Relaxed surfaces of Ca2AgGa (Amm2)

Miller indices refer to the conventional cell with roughly a = 4.6 Å, b = 4.1 Å, c = 11.6 Å. A slab's termination, or an adsorbate's site, needn't be the most stable one. Unless it was free, the lattice is the bulk crystal's, which may come from another functional.

A (001) slab (2 Ag, 4 Ca and 2 Ga atoms), relaxed in RPBE with the first 4 atoms held:
8
Lattice="4.1507 0 0 0 4.7067 0 0 0 24.1591" pbc="T T F"
Ca 0 2.353 6.39
Ag 2.075 0 7.208
Ga 2.075 2.353 8.744
Ca 0 0 9.612
Ca 2.075 2.353 12.047
Ag 0 0 12.979
Ga 0 2.353 14.514
Ca 2.075 0 15.338

A (001) slab with O added as an adsorbate (4 Ag, 8 Ca, 4 Ga and 1 O atoms), relaxed in RPBE with the first 8 atoms held:
17
Lattice="4.1507 4.7067 0 -4.1507 4.7067 0 0 0 24.1591" pbc="T T F"
Ca 0 2.353 6.39
Ca 0 7.06 6.39
Ag -2.075 4.707 7.208
Ag 2.075 4.707 7.208
Ga -2.075 2.353 8.744
Ga 2.075 2.353 8.744
Ca 0 0 9.612
Ca 0 4.707 9.612
Ca -2.027 2.353 12.044
Ca 2.07 2.353 12.004
Ag 0.049 4.77 13.061
Ag 0.049 9.35 13.061
Ga 0.446 2.353 14.498
Ga -0.348 7.06 14.649
Ca -1.935 4.248 15.493
Ca 2.215 5.165 15.493
O -0.942 2.353 15.878

A (001) slab with O added as an adsorbate (4 Ag, 8 Ca, 4 Ga and 1 O atoms), relaxed in RPBE with the first 8 atoms held:
17
Lattice="4.1507 4.7067 0 -4.1507 4.7067 0 0 0 24.1591" pbc="T T F"
Ca 0 2.353 6.39
Ca 0 7.06 6.39
Ag -2.075 4.707 7.208
Ag 2.075 4.707 7.208
Ga -2.075 2.353 8.744
Ga 2.075 2.353 8.744
Ca 0 0 9.612
Ca 0 4.707 9.612
Ca 2.075 2.353 11.968
Ca -2.075 2.353 12.189
Ag 0 0 12.909
Ag 0 4.707 12.909
Ga 0.155 2.353 14.484
Ga -0.155 7.06 14.484
O -2.075 2.353 14.636
Ca -2.075 4.515 15.27
Ca 2.075 4.899 15.27

A (001) slab (4 Ag, 8 Ca and 4 Ga atoms), relaxed in RPBE with the first 8 atoms held:
16
Lattice="4.1507 4.7067 0 -4.1507 4.7067 0 0 0 24.1591" pbc="T T F"
Ca 0 2.353 6.39
Ca 0 7.06 6.39
Ag -2.075 4.707 7.208
Ag 2.075 4.707 7.208
Ga -2.075 2.353 8.744
Ga 2.075 2.353 8.744
Ca 0 0 9.612
Ca 0 4.707 9.612
Ca -2.069 7.06 12.045
Ca -2.069 2.353 12.054
Ag -4.144 4.708 12.978
Ag 0.007 4.706 12.978
Ga 0.029 2.353 14.532
Ga -0.014 7.06 14.526
Ca -2.066 4.691 15.343
Ca 2.084 4.723 15.343

A (001) slab with O2H added as an adsorbate (4 Ag, 8 Ca, 4 Ga, 1 H and 2 O atoms), relaxed in RPBE with the first 8 atoms held:
19
Lattice="4.1507 4.7067 0 -4.1507 4.7067 0 0 0 24.1591" pbc="T T F"
Ca -2.075 4.707 6.321
Ca 2.075 4.707 6.321
Ga 0 2.353 7.145
Ga 0 7.06 7.145
Ag 0 0 8.68
Ag 0 4.707 8.68
Ca -2.075 2.353 9.612
Ca 2.075 2.353 9.612
Ca 0.001 4.711 11.915
Ca -4.149 4.704 12.075
Ga -2.058 2.333 13.021
Ga 2.066 2.362 13.016
Ag -1.68 4.709 14.383
Ag 1.638 4.693 14.423
Ca -0.001 7.428 15.43
Ca 0.003 1.996 15.539
O -3.948 4.702 16.55
H 2.413 4.982 16.921
O 3.22 5.371 17.351

A (001) slab with O2H added as an adsorbate (4 Ag, 8 Ca, 4 Ga, 1 H and 2 O atoms), relaxed in RPBE with the first 8 atoms held:
19
Lattice="4.1507 4.7067 0 -4.1507 4.7067 0 0 0 24.1591" pbc="T T F"
Ca 0 2.353 6.39
Ca 0 7.06 6.39
Ag -2.075 4.707 7.208
Ag 2.075 4.707 7.208
Ga -2.075 2.353 8.744
Ga 2.075 2.353 8.744
Ca 0 0 9.612
Ca 0 4.707 9.612
Ca 2.068 2.369 12.047
Ca 2.085 7.043 12.024
Ag -4.109 4.71 13.009
Ag -0.024 4.697 13.046
Ga -0.027 2.419 14.414
Ga 0.017 6.984 14.364
Ca 2.276 4.674 15.553
Ca -2.264 4.654 15.701
O -0.015 9.201 16.864
H 0.27 1.749 16.978
O 0.652 0.998 17.513

A (001) slab with O2H added as an adsorbate (4 Ag, 8 Ca, 4 Ga, 1 H and 2 O atoms), relaxed in RPBE with the first 8 atoms held:
19
Lattice="4.1507 4.7067 0 -4.1507 4.7067 0 0 0 24.1591" pbc="T T F"
Ca 0 2.353 6.39
Ca 0 7.06 6.39
Ag -2.075 4.707 7.208
Ag 2.075 4.707 7.208
Ga -2.075 2.353 8.744
Ga 2.075 2.353 8.744
Ca 0 0 9.612
Ca 0 4.707 9.612
Ca 2.072 2.384 11.89
Ca -2.04 2.347 12.176
Ag -0.008 4.763 12.953
Ag -4.039 4.811 13.36
Ga -0.379 7.117 14.426
Ga 0.825 2.422 14.624
Ca 1.975 5.114 15.843
Ca -1.731 4.022 15.934
O 0.401 3.634 16.053
O 1.864 6.932 17.195
H 1.124 6.959 17.82

A (001) slab with N added as an adsorbate (4 Ag, 8 Ca, 4 Ga and 1 N atoms), relaxed in RPBE with the first 8 atoms held:
17
Lattice="4.1507 4.7067 0 -4.1507 4.7067 0 0 0 24.1591" pbc="T T F"
Ca 0 2.353 6.39
Ca 0 7.06 6.39
Ag -2.075 4.707 7.208
Ag 2.075 4.707 7.208
Ga -2.075 2.353 8.744
Ga 2.075 2.353 8.744
Ca 0 0 9.612
Ca 0 4.707 9.612
Ca -2.075 2.353 12.108
Ca 2.075 2.353 12.06
Ag 0 0 12.856
Ag 0 4.707 12.856
Ga -0.076 2.353 14.541
Ga 0.076 7.06 14.541
N -2.075 2.353 14.668
Ca -2.075 4.66 15.198
Ca 2.075 4.754 15.198
